Relaxed point defects in CeHf3O8 (P-1)

Each is one defect in a periodic cell, named by the atoms that it adds and removes. Nearby atoms may have rearranged, and its site needn't be the most stable one. Unless it was free, the lattice is the bulk crystal's, which may come from another functional.

One interstitial H atom (Ce8HHf24O64, charge +1), loosely relaxed in r2SCAN:
97
Lattice="1.5316 10.7486 0.0239 -9.7128 5.4559 -0.0009 -0.5936 -5.3249 10.3903" pbc="T T T"
Hf -1.02 1.566 0.134
Hf -5.468 6.937 0.125
Hf -0.258 6.948 0.148
Hf -4.712 12.395 0.146
O -1.989 3.254 1.129
O -1.231 8.622 1.136
O -5.672 14.084 1.118
O -4.255 5.224 1.237
O -9.275 8.048 1.246
O -6.58 8.75 1.247
O -4.792 2.67 1.264
O -9.489 5.188 1.276
O -4.12 8.08 1.27
O -8.719 10.585 1.276
O -3.409 10.594 1.279
O -8.516 13.411 1.271
O -2.113 0.52 1.444
O -1.372 5.894 1.444
O -6.604 5.986 1.476
O -5.787 11.343 1.479
H -7.059 8.982 2.08
Hf -0.589 4.184 2.397
Hf -5.813 4.252 2.394
Hf 0.172 9.544 2.415
Hf -4.897 9.71 2.474
Ce -3.757 1.225 2.722
Ce -3.038 6.566 2.732
Ce -7.506 11.97 2.739
Ce -8.328 6.533 2.752
O -6.714 9.954 3.523
O -7.472 4.614 3.589
O -2.228 4.618 3.588
O -1.469 9.988 3.605
O -5.039 2.945 3.914
O 0.188 2.88 3.906
O -4.75 5.551 3.943
O 0.964 8.248 3.924
O -4.25 8.319 3.929
O -3.987 10.927 3.949
O -0.297 0.097 3.972
O 0.505 5.476 3.969
O -2.544 2.028 4.272
O -7.049 7.407 4.266
O -1.78 7.376 4.267
O -6.272 12.766 4.305
Hf -8.701 3.882 5.026
Hf -3.453 3.876 5.021
Hf -2.671 9.227 5.044
Hf -7.941 9.263 5.016
Hf -0.865 1.6 5.387
Hf -6.104 1.654 5.388
Hf -0.094 6.948 5.392
Hf -5.354 7.016 5.375
O -1.763 3.449 6.128
O -7.003 3.484 6.123
O -1 8.8 6.13
O -6.232 8.879 6.095
O -4.818 -0.033 6.425
O -4.048 5.34 6.448
O -9.76 2.593 6.474
O -4.514 2.573 6.486
O -9.283 5.37 6.459
O -3.759 7.936 6.497
O -8.986 7.976 6.479
O -8.511 10.745 6.464
O -7.329 0.914 6.829
O -2.109 0.857 6.802
O -1.334 6.223 6.821
O -6.574 6.281 6.817
Ce -1.312 -1.094 7.627
Ce -5.75 4.329 7.661
Ce -0.518 4.275 7.669
Ce -5.002 9.688 7.66
Hf -8.991 1.287 8.002
Hf -3.758 1.264 7.996
Hf -2.992 6.63 8.012
Hf -8.229 6.666 8.004
O -2.978 -0.462 8.931
O -2.199 4.911 8.954
O -7.429 4.953 8.955
O -6.66 10.335 8.969
O -0.342 -2.57 9.092
O -5.329 0.311 9.131
O -4.789 2.849 9.135
O 0.452 2.787 9.133
O -4.011 8.235 9.141
O -0.08 0.217 9.163
O 0.697 5.622 9.172
O -4.553 5.679 9.156
O -3.139 -3.199 9.281
O -2.373 2.179 9.285
O -6.841 7.596 9.29
O -7.626 2.248 9.358
Hf -4.09 -1.499 10.249
Hf -3.331 3.883 10.25
Hf -8.679 3.963 10.164
Hf -7.804 9.289 10.257

One interstitial H atom (Ce8HHf24O64, charge -1), loosely relaxed in r2SCAN:
97
Lattice="1.5316 10.7486 0.0239 -9.7128 5.4559 -0.0009 -0.5936 -5.3249 10.3903" pbc="T T T"
Hf -0.997 1.642 0.148
Hf -6.931 14.674 0.077
Hf -0.201 7.044 0.156
Hf -4.66 12.248 0.228
Hf -5.521 6.8 0.276
O -6.923 5.328 0.801
O -1.923 3.389 1.053
O -1.155 8.754 1.084
O -4.764 2.649 1.238
O -9.538 5.298 1.185
O -8.712 10.653 1.199
O -4.252 5.184 1.253
O -4.023 8.017 1.268
O -9.253 8.092 1.295
O -6.544 8.413 1.291
O -3.479 10.574 1.317
O -5.926 11.037 1.272
O -8.454 13.495 1.319
O -2.129 0.644 1.487
O -1.322 6.024 1.504
O -5.725 13.689 1.454
Hf -5.795 4.267 2.401
Hf -0.539 4.266 2.386
H -5.838 6.401 2.382
Hf -5.029 9.553 2.422
Hf 0.222 9.642 2.401
Ce -8.116 6.643 2.644
Ce -7.415 12.016 2.685
Ce -3.797 1.195 2.775
Ce -3.049 6.54 2.779
O -2.186 4.605 3.587
O -7.416 4.709 3.552
O -6.663 10.039 3.588
O -1.439 10.003 3.619
O -0.198 0.184 3.893
O -5.023 2.938 3.896
O 0.25 2.936 3.91
O 0.536 5.552 3.903
O -4.256 8.286 3.943
O 0.989 8.326 3.927
O -4.005 10.912 3.968
O -4.633 5.467 4.112
O -2.522 2.032 4.295
O -7.785 2.085 4.267
O -7.022 7.426 4.32
O -1.767 7.398 4.285
Hf -8.688 3.964 4.979
Hf -7.913 9.323 5.005
Hf -3.402 3.866 5.06
Hf -2.649 9.227 5.056
Hf -0.801 1.644 5.379
Hf -6.1 1.655 5.369
Hf -5.328 7.01 5.423
Hf -0.062 7.001 5.386
O -2.492 -1.902 6.119
O -6.986 3.537 6.094
O -1.685 3.491 6.133
O -6.206 8.89 6.106
O -4.792 -0.043 6.445
O -9.269 5.436 6.384
O -8.509 10.819 6.382
O -4.51 2.565 6.482
O -9.721 2.665 6.476
O -3.736 7.928 6.497
O -8.931 8.026 6.524
O -4.007 5.299 6.56
O -7.301 0.933 6.807
O -2.082 0.906 6.799
O -1.32 6.262 6.811
O -6.52 6.309 6.888
Ce -1.214 -1.004 7.645
Ce -5.771 4.289 7.69
Ce -0.419 4.344 7.707
Ce -5.008 9.688 7.676
Hf -3.755 1.245 8.009
Hf -8.965 1.368 7.991
Hf -2.974 6.592 8.012
Hf -8.17 6.786 8.084
O -6.846 10.236 8.75
O -2.95 -0.465 8.904
O -7.48 4.955 8.948
O -2.164 4.901 8.953
O 0.632 5.902 9.034
O -0.095 0.474 9.055
O -4.813 2.784 9.148
O -4.039 8.165 9.134
O -0.232 -2.405 9.162
O -5.309 0.226 9.159
O -4.525 5.576 9.207
O -9.142 8.41 9.21
O -3.156 -3.191 9.301
O -7.576 2.166 9.333
O -2.381 2.187 9.318
O -6.754 7.594 9.402
Hf -4.1 -1.512 10.197
Hf -3.343 3.87 10.239
Hf -8.468 3.894 10.334

One interstitial H atom (Ce8HHf24O64, atomic moments summing to 0.9 μB), loosely relaxed in r2SCAN:
97
Lattice="1.5316 10.7486 0.0239 -9.7128 5.4559 -0.0009 -0.5936 -5.3249 10.3903" pbc="T T T"
Hf -1.02 1.562 0.135
Hf -5.473 6.939 0.126
Hf -0.259 6.945 0.148
Hf -4.712 12.393 0.147
O -1.998 3.244 1.135
O -1.242 8.615 1.142
O -5.68 14.08 1.124
O -4.263 5.219 1.229
O -9.286 8.046 1.247
O -6.59 8.743 1.249
O -4.803 2.676 1.262
O -9.487 5.192 1.275
O -4.129 8.085 1.265
O -8.723 10.576 1.273
O -3.405 10.588 1.276
O -8.53 13.422 1.263
O -2.111 0.51 1.435
O -1.369 5.882 1.429
O -6.608 5.983 1.473
O -5.779 11.331 1.464
H -7.06 8.989 2.088
Hf -0.59 4.186 2.402
Hf -5.814 4.256 2.398
Hf 0.17 9.543 2.418
Hf -4.897 9.712 2.475
Ce -3.76 1.229 2.723
Ce -8.33 6.538 2.75
Ce -3.036 6.57 2.733
Ce -7.505 11.975 2.739
O -6.716 9.941 3.521
O -7.48 4.615 3.582
O -2.232 4.603 3.584
O -1.47 9.98 3.601
O 0.186 2.874 3.906
O -5.042 2.95 3.915
O -4.765 5.548 3.946
O -4.254 8.323 3.934
O 0.961 8.256 3.93
O -3.999 10.927 3.948
O -0.302 0.102 3.971
O 0.492 5.468 3.975
O -2.542 2.025 4.285
O -7.053 7.398 4.267
O -1.774 7.375 4.281
O -6.266 12.771 4.319
Hf -8.697 3.881 5.028
Hf -3.452 3.876 5.019
Hf -2.666 9.224 5.043
Hf -7.94 9.26 5.014
Hf -0.869 1.602 5.389
Hf -6.105 1.659 5.387
Hf -5.353 7.017 5.371
Hf -0.095 6.95 5.389
O -7.001 3.493 6.118
O -1.762 3.455 6.126
O -1.001 8.804 6.129
O -6.235 8.879 6.082
O -4.806 -0.031 6.422
O -4.035 5.344 6.446
O -9.756 2.594 6.475
O -4.51 2.573 6.486
O -9.274 5.374 6.456
O -3.754 7.933 6.495
O -8.984 7.977 6.479
O -8.5 10.744 6.466
O -7.323 0.927 6.836
O -2.102 0.865 6.81
O -1.325 6.23 6.829
O -6.568 6.292 6.82
Ce -1.312 -1.096 7.628
Ce -5.745 4.33 7.656
Ce -0.517 4.275 7.664
Ce -5.001 9.687 7.656
Hf -8.989 1.285 7.998
Hf -3.758 1.262 7.991
Hf -2.989 6.629 8.008
Hf -8.225 6.663 7.998
O -2.983 -0.459 8.938
O -2.199 4.912 8.957
O -7.432 4.955 8.958
O -6.666 10.338 8.976
O -0.335 -2.576 9.096
O -5.332 0.319 9.13
O -4.78 2.844 9.137
O 0.458 2.783 9.127
O -4.002 8.229 9.143
O -0.077 0.216 9.164
O 0.694 5.622 9.172
O -4.548 5.683 9.158
O -3.132 -3.198 9.278
O -2.367 2.181 9.28
O -6.838 7.599 9.287
O -7.623 2.251 9.355
Hf -8.676 3.965 10.171
Hf -4.089 -1.499 10.251
Hf -3.329 3.884 10.25
Hf -7.806 9.288 10.26

One interstitial H atom (Ce8HHf24O64, charge +1), loosely relaxed in HSE06:
97
Lattice="1.5316 10.7486 0.0239 -9.7128 5.4559 -0.0009 -0.5936 -5.3249 10.3903" pbc="T T T"
Hf -1.013 1.574 0.143
Hf -5.463 6.947 0.135
Hf -0.251 6.96 0.16
Hf -4.707 12.405 0.156
O -1.938 3.308 1.076
O -1.179 8.676 1.086
O -5.624 14.136 1.066
O -4.25 5.22 1.232
O -6.542 8.796 1.203
O -4.767 2.658 1.274
O -9.483 5.188 1.273
O -9.252 8.036 1.255
O -4.093 8.066 1.282
O -8.715 10.58 1.272
O -3.402 10.587 1.281
O -8.488 13.4 1.281
O -2.087 0.574 1.508
O -1.346 5.948 1.506
O -6.581 6.033 1.528
O -5.761 11.395 1.539
H -7.043 8.988 2.042
Hf -0.577 4.195 2.397
Hf -5.804 4.263 2.391
Hf 0.184 9.554 2.415
Hf -4.884 9.717 2.477
Ce -3.766 1.209 2.743
Ce -8.328 6.524 2.767
Ce -3.046 6.549 2.756
Ce -7.512 11.952 2.757
O -6.716 9.945 3.508
O -7.474 4.61 3.577
O -2.23 4.61 3.58
O -1.469 9.981 3.598
O -5.03 2.944 3.911
O 0.195 2.876 3.904
O -4.728 5.557 3.943
O 0.972 8.246 3.921
O -4.24 8.317 3.929
O -3.968 10.932 3.946
O -0.271 0.104 3.972
O 0.529 5.481 3.968
O -2.554 2.021 4.273
O -7.057 7.4 4.271
O -1.787 7.368 4.269
O -6.282 12.761 4.304
Hf -8.694 3.872 5.022
Hf -3.446 3.866 5.02
Hf -2.661 9.213 5.043
Hf -7.932 9.252 5.01
Hf -0.873 1.612 5.391
Hf -6.112 1.665 5.391
Hf -5.36 7.025 5.38
Hf -0.098 6.956 5.395
O -6.993 3.492 6.12
O -1.753 3.454 6.128
O -0.989 8.805 6.13
O -6.222 8.884 6.093
O -4.84 -0.038 6.423
O -9.766 2.597 6.478
O -4.523 2.575 6.493
O -4.072 5.332 6.451
O -9.307 5.366 6.46
O -3.766 7.937 6.503
O -8.992 7.98 6.484
O -8.533 10.741 6.463
O -7.328 0.918 6.836
O -2.107 0.863 6.814
O -1.333 6.23 6.832
O -6.572 6.288 6.829
Ce -1.309 -1.079 7.607
Ce -5.744 4.344 7.644
Ce -0.513 4.295 7.648
Ce -4.992 9.703 7.638
Hf -9 1.278 8.002
Hf -3.768 1.254 7.999
Hf -3.002 6.618 8.015
Hf -8.237 6.656 8.006
O -3.007 -0.513 8.872
O -7.457 4.9 8.896
O -2.226 4.857 8.894
O -6.688 10.279 8.902
O -0.371 -2.558 9.085
O -5.338 0.317 9.131
O 0.424 2.8 9.123
O -4.817 2.863 9.13
O -4.038 8.247 9.132
O -0.086 0.221 9.165
O 0.691 5.626 9.173
O -4.559 5.684 9.16
O -3.188 -3.253 9.333
O -2.424 2.127 9.339
O -6.893 7.543 9.345
O -7.67 2.2 9.397
Hf -4.097 -1.511 10.24
Hf -3.339 3.875 10.243
Hf -8.692 3.955 10.155
Hf -7.812 9.281 10.25

One interstitial H atom (Ce8HHf24O64, charge -1), loosely relaxed in HSE06:
97
Lattice="1.5316 10.7486 0.0239 -9.7128 5.4559 -0.0009 -0.5936 -5.3249 10.3903" pbc="T T T"
Hf -6.937 14.669 0.07
Hf -0.995 1.645 0.153
Hf -0.197 7.054 0.161
Hf -4.65 12.256 0.236
Hf -5.527 6.803 0.284
O -6.939 5.364 0.826
O -1.881 3.425 1.01
O -1.118 8.789 1.044
O -4.736 2.636 1.244
O -9.538 5.29 1.192
O -8.702 10.641 1.197
O -4.254 5.183 1.251
O -3.999 8.005 1.279
O -9.233 8.073 1.301
O -6.511 8.442 1.264
O -3.473 10.568 1.31
O -5.903 11.084 1.333
O -8.435 13.478 1.332
O -5.692 13.718 1.426
O -2.108 0.682 1.537
O -1.3 6.062 1.552
Hf -5.794 4.265 2.384
Hf -0.53 4.274 2.383
H -5.836 6.425 2.39
Hf -5.022 9.552 2.423
Hf 0.227 9.648 2.4
Ce -8.129 6.63 2.662
Ce -7.421 11.999 2.701
Ce -3.802 1.181 2.789
Ce -3.053 6.53 2.79
O -7.409 4.718 3.546
O -2.188 4.602 3.573
O -6.663 10.033 3.587
O -1.443 9.998 3.612
O -0.17 0.194 3.888
O -5.015 2.933 3.894
O 0.255 2.942 3.908
O 0.564 5.565 3.899
O -4.247 8.281 3.944
O 0.996 8.33 3.929
O -3.989 10.918 3.961
O -4.612 5.477 4.106
O -2.532 2.026 4.295
O -7.789 2.084 4.256
O -7.034 7.42 4.321
O -1.775 7.387 4.288
Hf -3.4 3.858 5.049
Hf -8.681 3.961 4.976
Hf -7.906 9.312 5.004
Hf -2.639 9.213 5.055
Hf -6.104 1.664 5.368
Hf -0.808 1.655 5.38
Hf -5.334 7.018 5.426
Hf -0.065 7.01 5.393
O -2.483 -1.898 6.117
O -6.975 3.543 6.09
O -1.68 3.498 6.128
O -6.195 8.894 6.106
O -4.815 -0.048 6.44
O -9.292 5.429 6.382
O -8.53 10.811 6.386
O -4.518 2.567 6.485
O -9.723 2.667 6.48
O -3.743 7.929 6.503
O -8.942 8.028 6.531
O -4.034 5.298 6.554
O -7.303 0.934 6.811
O -2.083 0.911 6.805
O -1.318 6.265 6.821
O -6.522 6.311 6.896
Ce -1.21 -0.99 7.632
Ce -5.766 4.306 7.676
Ce -0.417 4.354 7.694
Ce -4.997 9.705 7.658
Hf -3.762 1.239 8.012
Hf -8.974 1.356 7.993
Hf -2.982 6.581 8.011
Hf -8.176 6.783 8.091
O -6.824 10.217 8.749
O -2.969 -0.513 8.846
O -7.491 4.925 8.924
O -2.185 4.851 8.894
O 0.633 5.892 9.043
O -0.106 0.487 9.051
O -4.833 2.805 9.134
O -4.061 8.183 9.128
O -0.261 -2.401 9.153
O -5.308 0.232 9.157
O 0.558 2.972 9.21
O -4.526 5.582 9.204
O -3.199 -3.238 9.346
O -7.617 2.139 9.353
O -2.42 2.144 9.358
O -6.788 7.562 9.432
Hf -4.101 -1.518 10.192
Hf -3.35 3.861 10.231
Hf -8.481 3.873 10.322

One interstitial H atom (Ce8HHf24O64, atomic moments summing to 1 μB), loosely relaxed in HSE06:
97
Lattice="1.5316 10.7486 0.0239 -9.7128 5.4559 -0.0009 -0.5936 -5.3249 10.3903" pbc="T T T"
Hf -5.479 6.953 0.133
Hf -4.722 12.426 0.136
Hf -1.005 1.569 0.156
Hf -0.258 6.94 0.16
O -1.942 3.301 1.081
O -1.21 8.652 1.11
O -5.661 14.124 1.085
O -4.254 5.212 1.234
O -6.567 8.777 1.189
O -8.804 10.575 1.199
O -8.543 13.472 1.213
O -4.78 2.663 1.27
O -9.483 5.217 1.265
O -9.256 8.031 1.259
O -4.109 8.06 1.283
O -3.317 10.54 1.315
O -2.092 0.571 1.508
O -6.582 6.02 1.525
O -1.385 5.953 1.508
O -5.674 11.325 1.453
H -7 9.004 2.048
Hf -0.571 4.208 2.403
Hf -5.808 4.257 2.389
Hf 0.177 9.565 2.413
Hf -4.884 9.713 2.469
Ce -3.781 1.2 2.743
Ce -7.492 12.007 2.71
Ce -8.329 6.534 2.765
Ce -3.055 6.551 2.759
O -6.697 9.861 3.486
O -7.474 4.608 3.57
O -2.251 4.604 3.573
O -1.466 9.982 3.612
O -5.03 2.949 3.916
O 0.194 2.863 3.893
O -4.744 5.557 3.947
O -4.228 8.305 3.939
O 0.955 8.286 3.939
O -0.276 0.122 3.962
O 0.48 5.44 3.986
O -3.975 10.928 3.954
O -2.56 2.015 4.275
O -7.072 7.366 4.304
O -1.781 7.363 4.276
O -7.785 2.053 4.395
Hf -8.67 3.863 5.028
Hf -3.449 3.865 5.02
Hf -2.658 9.21 5.046
Hf -7.926 9.263 4.979
Hf -0.866 1.611 5.379
Hf -6.114 1.681 5.399
Hf -0.076 6.948 5.37
Hf -5.359 7.03 5.384
O -1.748 3.46 6.113
O -0.991 8.802 6.136
O -6.21 8.902 6.08
O -6.97 3.54 6.164
O -4.822 -0.045 6.433
O -4.058 5.342 6.446
O -9.301 5.379 6.449
O -9.76 2.602 6.484
O -4.505 2.585 6.505
O -3.756 7.937 6.507
O -8.99 7.987 6.467
O -8.506 10.748 6.463
O -2.105 0.867 6.809
O -1.316 6.234 6.827
O -6.554 6.312 6.85
O -7.303 0.933 6.87
Ce -1.302 -1.078 7.597
Ce -0.501 4.296 7.628
Ce -4.989 9.707 7.636
Ce -5.731 4.361 7.664
Hf -8.997 1.277 7.997
Hf -3.769 1.251 7.999
Hf -2.985 6.621 8.014
Hf -8.246 6.661 7.99
O -3.005 -0.52 8.871
O -2.221 4.843 8.881
O -7.464 4.909 8.896
O -6.687 10.278 8.898
O -0.379 -2.562 9.086
O -0.096 0.23 9.124
O -5.339 0.324 9.132
O 0.415 2.798 9.086
O -4.821 2.863 9.14
O -4.024 8.258 9.122
O 0.691 5.617 9.175
O -4.541 5.694 9.172
O -3.185 -3.263 9.339
O -2.427 2.114 9.338
O -6.905 7.562 9.334
O -7.675 2.197 9.384
Hf -4.089 -1.511 10.245
Hf -8.699 3.958 10.156
Hf -7.841 9.29 10.24
Hf -3.323 3.869 10.252
